Relaxed crystal structures

NaNi6Ge4 (P-6m2), relaxed in r2SCAN:
{"group": "P-6m2", "cell": {"a": 6.793, "c": 3.646}, "sites": [["Na", "1a", 0, 0, 0], ["Ni", "3j", 0.5367, 0.4633, 0], ["Ni", "3k", 0.2068, 0.7932, 0.5], ["Ge", "1c", "1/3", "2/3", 0], ["Ge", "3k", 0.8125, 0.1875, 0.5]]}

NaNi6Ge4 (R-3m), relaxed in r2SCAN:
{"group": "R-3m", "cell": {"a": 4.991, "c": 19.367}, "sites": [["Na", "3a", 0, 0, 0], ["Ni", "18h", 0.4972, 0.5028, 0.1016], ["Ge", "6c", 0, 0, 0.1344], ["Ge", "6c", 0, 0, 0.331]]}
